Relaxed structures from a DFT study of SiF2 adsorbed on amorphous Al2O3 with 7.2 OH per nm²

They can include metastable forms and reference structures, such as a clean host or a free molecule. Learned potentials proposed many of the starting structures, and made any amorphous part.

A slab (Al36F2H14O61Si), relaxed in r2SCAN+rVV10 with the first 52 atoms held:
114
Lattice="10.3634 0 0 -0.0736 10.699 0 0 0 29" pbc="T T F"
H 0.559 4.656 5
H 9.607 0.713 5.199
H 5.632 10.403 5.731
O 0.467 5.129 5.829
O 9.748 10.666 5.761
H 9.216 6.821 6.071
O 5.081 10.394 6.52
H 5.85 3.325 6.611
H 1.074 0.032 6.696
O 8.667 6.339 6.703
O 9.895 2.857 6.856
O 7.309 9.059 6.923
O 7.394 1.112 7.008
O 5.21 2.731 7.013
O 2.407 3.369 7.13
Al 9.449 4.684 7.081
Al 1.776 5.05 7.104
O 2.843 6.349 7.106
Al 8.641 10.293 7.097
O 1.708 0.529 7.281
Al 1.059 2.227 7.485
Al 5.694 1.061 7.626
O 7.882 4.029 7.639
O 9.609 8.793 7.656
Al 8.473 2.212 7.85
Al 5.698 9.097 7.78
Al 8.071 7.673 7.858
O 3.776 9.044 8.201
Al 3.864 3.176 8.336
O 0.419 4.942 8.326
O 9.387 0.712 8.424
Al 3.141 7.388 8.432
O 4.031 1.361 8.509
O 6.329 7.542 8.528
Al 2.936 10.63 8.5
O 5.972 10.427 8.972
Al 6.879 4.149 9.114
O 0.801 2.328 9.245
O 5.134 4.168 9.174
Al 10.305 8.272 9.16
O 1.593 7.613 9.329
O 9.011 7.104 9.36
O 7.605 2.534 9.503
O 2.728 4.054 9.619
Al 0.226 0.58 9.739
O 4.096 6.629 9.674
Al 0.954 4.024 9.782
O 1.936 10.629 9.955
O 7.274 5.504 10.122
Al 5.875 6.843 10.183
O 9.971 9.604 10.252
Al 4.009 4.947 10.604
Al 5.886 10.119 10.636
Al 8.893 5.938 10.706
O 10.07 4.567 10.96
Al 8.018 1.809 11.096
Al 1.986 7.28 11.079
O 9.737 1.306 11.211
O 6.366 8.447 11.186
O 4.384 10.548 11.472
O 6.876 0.551 11.582
O 2.469 5.652 11.564
O 5.234 5.971 11.621
O 0.275 7.437 11.678
Al 2.553 10.406 11.691
O 4.479 3.606 11.815
Al 10.1 9.148 11.903
O 2.752 8.526 12.061
O 2.281 1.476 12.221
O 7.607 3.092 12.216
O 8.621 5.93 12.519
O 0.902 10.235 12.53
Al 0.41 1.219 12.739
Al 3.486 2.544 12.794
Al 5.997 3.348 12.803
Al 9.707 4.382 12.829
Al 7.059 8.515 12.863
O 8.809 8.624 12.949
Al 5.334 0.24 13.019
O 0.15 2.89 13.345
Al 2.254 5.411 13.294
Al 5.128 6.159 13.324
O 5.047 1.917 13.495
Al 9.948 7.072 13.476
O 0.557 5.543 13.571
O 2.576 3.727 13.805
O 6.489 7.154 13.796
O 6.57 9.979 13.782
O 3.793 10.08 13.838
O 9.37 0.816 13.909
H 1.647 3.344 13.892
O 6.03 4.729 13.932
O 3.485 6.565 13.882
Al 2.838 8.374 13.935
Al 7.638 5.653 14.105
O 0.973 8.079 14.196
O 8.641 4.18 14.39
Al 9.14 2.489 14.62
Al 7.99 10.625 14.672
H 3.691 10.282 14.784
F 1.678 1.154 14.948
O 8.84 6.776 14.948
H 0.773 8.566 15.007
O 7.603 1.597 15.287
H 8.543 7.626 15.348
O 3.083 8.674 15.659
O 8.36 9.38 15.814
H 6.902 1.901 15.865
O 10.2 2.472 16.134
H 2.889 8.012 16.32
H 9.055 9.612 16.439
Si 1.284 1.397 16.566
H 10.264 3.317 16.591
F 0.361 0.034 16.699

A slab (Al36F2H14O61Si), relaxed in r2SCAN+rVV10 with the first 52 atoms held:
114
Lattice="10.3634 0 0 -0.0736 10.699 0 0 0 29" pbc="T T F"
H 0.559 4.656 5
H 9.607 0.713 5.199
H 5.632 10.403 5.731
O 0.467 5.129 5.829
O 9.748 10.666 5.761
H 9.216 6.821 6.071
O 5.081 10.394 6.52
H 5.85 3.325 6.611
H 1.074 0.032 6.696
O 8.667 6.339 6.703
O 9.895 2.857 6.856
O 7.309 9.059 6.923
O 7.394 1.112 7.008
O 5.21 2.731 7.013
O 2.407 3.369 7.13
Al 9.449 4.684 7.081
Al 1.776 5.05 7.104
O 2.843 6.349 7.106
Al 8.641 10.293 7.097
O 1.708 0.529 7.281
Al 1.059 2.227 7.485
Al 5.694 1.061 7.626
O 7.882 4.029 7.639
O 9.609 8.793 7.656
Al 8.473 2.212 7.85
Al 5.698 9.097 7.78
Al 8.071 7.673 7.858
O 3.776 9.044 8.201
Al 3.864 3.176 8.336
O 0.419 4.942 8.326
O 9.387 0.712 8.424
Al 3.141 7.388 8.432
O 4.031 1.361 8.509
O 6.329 7.542 8.528
Al 2.936 10.63 8.5
O 5.972 10.427 8.972
Al 6.879 4.149 9.114
O 0.801 2.328 9.245
O 5.134 4.168 9.174
Al 10.305 8.272 9.16
O 1.593 7.613 9.329
O 9.011 7.104 9.36
O 7.605 2.534 9.503
O 2.728 4.054 9.619
Al 0.226 0.58 9.739
O 4.096 6.629 9.674
Al 0.954 4.024 9.782
O 1.936 10.629 9.955
O 7.274 5.504 10.122
Al 5.875 6.843 10.183
O 9.971 9.604 10.252
Al 4.009 4.947 10.604
Al 5.887 10.118 10.635
Al 8.893 5.938 10.707
O 10.071 4.567 10.963
Al 8.014 1.809 11.096
Al 1.984 7.279 11.079
O 9.734 1.312 11.205
O 6.365 8.445 11.183
O 4.384 10.547 11.465
O 6.878 0.546 11.583
O 2.468 5.65 11.564
O 5.234 5.971 11.621
O 0.274 7.437 11.679
Al 2.553 10.405 11.698
O 4.477 3.608 11.816
Al 10.098 9.148 11.902
O 2.75 8.523 12.061
O 2.273 1.482 12.223
O 7.605 3.087 12.222
O 8.623 5.932 12.52
O 0.896 10.239 12.53
Al 0.402 1.226 12.725
Al 3.482 2.546 12.793
Al 5.994 3.346 12.808
Al 9.711 4.387 12.833
Al 7.056 8.51 12.859
O 8.805 8.626 12.947
Al 5.324 0.238 13.017
Al 2.255 5.409 13.294
Al 5.127 6.157 13.324
O 0.148 2.889 13.357
O 5.04 1.915 13.492
Al 9.948 7.075 13.479
O 0.56 5.546 13.574
O 2.576 3.726 13.81
O 6.487 7.152 13.795
O 6.553 9.968 13.781
O 3.757 10.102 13.816
O 9.355 0.817 13.892
H 1.649 3.34 13.903
O 6.03 4.728 13.933
O 3.484 6.564 13.881
Al 2.836 8.374 13.936
Al 7.637 5.657 14.107
O 0.973 8.084 14.199
O 8.642 4.187 14.389
Al 9.11 2.492 14.61
H 3.613 10.347 14.747
Al 7.976 10.622 14.659
O 8.84 6.781 14.947
F 1.712 1.078 15.006
H 0.763 8.583 15.002
O 7.566 1.598 15.248
H 8.552 7.629 15.357
O 3.107 8.68 15.651
O 8.395 9.405 15.816
H 6.899 1.888 15.87
O 10.142 2.336 16.126
H 2.88 8.035 16.319
Si 0.816 0.838 16.406
H 9.145 9.666 16.372
H 0.18 3.131 16.5
F 1.805 1.641 17.421

A slab (Al36F2H14O61Si), relaxed in r2SCAN+rVV10 with the first 52 atoms held:
114
Lattice="10.3634 0 0 -0.0736 10.699 0 0 0 29" pbc="T T F"
H 0.559 4.656 5
H 9.607 0.713 5.199
H 5.632 10.403 5.731
O 0.467 5.129 5.829
O 9.748 10.666 5.761
H 9.216 6.821 6.071
O 5.081 10.394 6.52
H 5.85 3.325 6.611
H 1.074 0.032 6.696
O 8.667 6.339 6.703
O 9.895 2.857 6.856
O 7.309 9.059 6.923
O 7.394 1.112 7.008
O 5.21 2.731 7.013
O 2.407 3.369 7.13
Al 9.449 4.684 7.081
Al 1.776 5.05 7.104
O 2.843 6.349 7.106
Al 8.641 10.293 7.097
O 1.708 0.529 7.281
Al 1.059 2.227 7.485
Al 5.694 1.061 7.626
O 7.882 4.029 7.639
O 9.609 8.793 7.656
Al 8.473 2.212 7.85
Al 5.698 9.097 7.78
Al 8.071 7.673 7.858
O 3.776 9.044 8.201
Al 3.864 3.176 8.336
O 0.419 4.942 8.326
O 9.387 0.712 8.424
Al 3.141 7.388 8.432
O 4.031 1.361 8.509
O 6.329 7.542 8.528
Al 2.936 10.63 8.5
O 5.972 10.427 8.972
Al 6.879 4.149 9.114
O 0.801 2.328 9.245
O 5.134 4.168 9.174
Al 10.305 8.272 9.16
O 1.593 7.613 9.329
O 9.011 7.104 9.36
O 7.605 2.534 9.503
O 2.728 4.054 9.619
Al 0.226 0.58 9.739
O 4.096 6.629 9.674
Al 0.954 4.024 9.782
O 1.936 10.629 9.955
O 7.274 5.504 10.122
Al 5.875 6.843 10.183
O 9.971 9.604 10.252
Al 4.009 4.947 10.604
Al 5.891 10.122 10.647
Al 8.881 5.946 10.723
O 10.05 4.561 10.958
Al 8.019 1.819 11.087
Al 1.997 7.276 11.083
O 9.743 1.333 11.208
O 6.357 8.432 11.206
O 4.389 10.532 11.502
O 6.903 0.549 11.573
O 2.481 5.653 11.561
O 5.264 5.924 11.63
O 4.491 3.533 11.723
O 0.281 7.445 11.67
Al 2.546 10.397 11.684
Al 10.088 9.144 11.895
O 2.745 8.547 12.05
O 7.606 3.136 12.168
O 2.289 1.432 12.309
O 0.877 10.232 12.53
O 8.627 5.959 12.553
Al 0.391 1.211 12.714
Al 5.974 3.281 12.704
Al 3.47 2.582 12.816
Al 9.664 4.397 12.821
Al 7.072 8.475 12.879
O 8.812 8.645 12.954
Al 5.319 0.206 13.059
O 0.287 2.932 13.326
Al 2.279 5.359 13.311
Al 5.122 6.151 13.321
Al 10.012 7.068 13.443
O 5.054 1.895 13.468
O 0.564 5.52 13.54
H 1.208 3.257 13.663
O 2.654 3.75 13.794
O 3.498 6.594 13.823
O 6.525 7.078 13.817
O 6.598 9.958 13.781
O 9.394 0.924 13.916
Al 2.861 8.344 13.928
O 3.855 10.008 13.92
O 5.841 4.592 13.998
O 1.026 8.075 14.168
O 8.635 4.153 14.342
Al 7.752 5.734 14.342
Al 8.026 10.656 14.637
Al 9.143 2.508 14.864
H 3.873 10.038 14.896
O 9.008 6.87 14.967
H 0.922 8.245 15.114
O 7.584 1.56 15.321
H 8.74 7.728 15.377
O 3.059 8.549 15.691
H 6.844 1.909 15.838
Si 5.669 4.195 15.777
O 8.491 9.426 15.774
F 6.94 5.427 15.982
F 4.485 5.253 16.086
H 3.328 7.8 16.224
O 10.138 2.455 16.252
H 0.226 3.22 16.601
H 8.905 9.694 16.596

A slab (Al36F2H14O61Si), relaxed in r2SCAN+rVV10 with the first 52 atoms held:
114
Lattice="10.3634 0 0 -0.0736 10.699 0 0 0 29" pbc="T T F"
H 0.559 4.656 5
H 9.607 0.713 5.199
H 5.632 10.403 5.731
O 0.467 5.129 5.829
O 9.748 10.666 5.761
H 9.216 6.821 6.071
O 5.081 10.394 6.52
H 5.85 3.325 6.611
H 1.074 0.032 6.696
O 8.667 6.339 6.703
O 9.895 2.857 6.856
O 7.309 9.059 6.923
O 7.394 1.112 7.008
O 5.21 2.731 7.013
O 2.407 3.369 7.13
Al 9.449 4.684 7.081
Al 1.776 5.05 7.104
O 2.843 6.349 7.106
Al 8.641 10.293 7.097
O 1.708 0.529 7.281
Al 1.059 2.227 7.485
Al 5.694 1.061 7.626
O 7.882 4.029 7.639
O 9.609 8.793 7.656
Al 8.473 2.212 7.85
Al 5.698 9.097 7.78
Al 8.071 7.673 7.858
O 3.776 9.044 8.201
Al 3.864 3.176 8.336
O 0.419 4.942 8.326
O 9.387 0.712 8.424
Al 3.141 7.388 8.432
O 4.031 1.361 8.509
O 6.329 7.542 8.528
Al 2.936 10.63 8.5
O 5.972 10.427 8.972
Al 6.879 4.149 9.114
O 0.801 2.328 9.245
O 5.134 4.168 9.174
Al 10.305 8.272 9.16
O 1.593 7.613 9.329
O 9.011 7.104 9.36
O 7.605 2.534 9.503
O 2.728 4.054 9.619
Al 0.226 0.58 9.739
O 4.096 6.629 9.674
Al 0.954 4.024 9.782
O 1.936 10.629 9.955
O 7.274 5.504 10.122
Al 5.875 6.843 10.183
O 9.971 9.604 10.252
Al 4.009 4.947 10.604
Al 5.883 10.113 10.637
Al 8.891 5.932 10.7
O 10.054 4.546 10.951
Al 8.01 1.818 11.09
Al 1.992 7.269 11.084
O 9.737 1.325 11.209
O 6.372 8.449 11.193
O 4.388 10.527 11.496
O 6.871 0.556 11.582
O 2.48 5.652 11.571
O 5.234 5.974 11.622
O 0.274 7.423 11.663
Al 2.552 10.405 11.691
O 4.513 3.571 11.767
Al 10.096 9.123 11.896
O 2.73 8.539 12.073
O 7.625 3.124 12.177
O 2.307 1.43 12.322
O 8.609 5.923 12.509
O 0.876 10.228 12.537
Al 0.388 1.207 12.714
Al 3.491 2.592 12.83
Al 6.009 3.342 12.783
Al 9.671 4.358 12.81
Al 7.064 8.507 12.877
O 8.812 8.606 12.943
Al 5.378 0.253 13.015
O 0.305 2.916 13.333
Al 2.265 5.356 13.316
Al 5.126 6.145 13.327
O 5.071 1.915 13.492
O 0.545 5.511 13.53
Al 9.95 7.035 13.451
H 1.245 3.25 13.653
O 2.626 3.742 13.797
O 6.484 7.15 13.809
O 6.623 9.993 13.793
O 9.384 0.929 13.92
O 6.043 4.72 13.917
O 3.488 6.581 13.877
Al 2.828 8.342 13.93
O 3.876 10.011 13.913
Al 7.639 5.627 14.1
O 0.963 8.045 14.197
O 8.651 4.132 14.341
Al 8.046 10.653 14.674
H 3.849 10.308 14.836
Al 9.16 2.511 14.877
O 8.852 6.74 14.935
H 0.748 8.276 15.117
H 8.573 7.588 15.344
O 7.606 1.556 15.385
O 8.52 9.405 15.778
H 7.052 1.735 16.146
O 10.131 2.458 16.284
Si 2.912 8.63 16.437
H 9.25 9.582 16.377
H 0.327 3.187 16.547
F 3.618 10.045 16.822
O 1.331 8.726 16.944
F 3.625 7.613 17.451
H 1.132 8.646 17.882
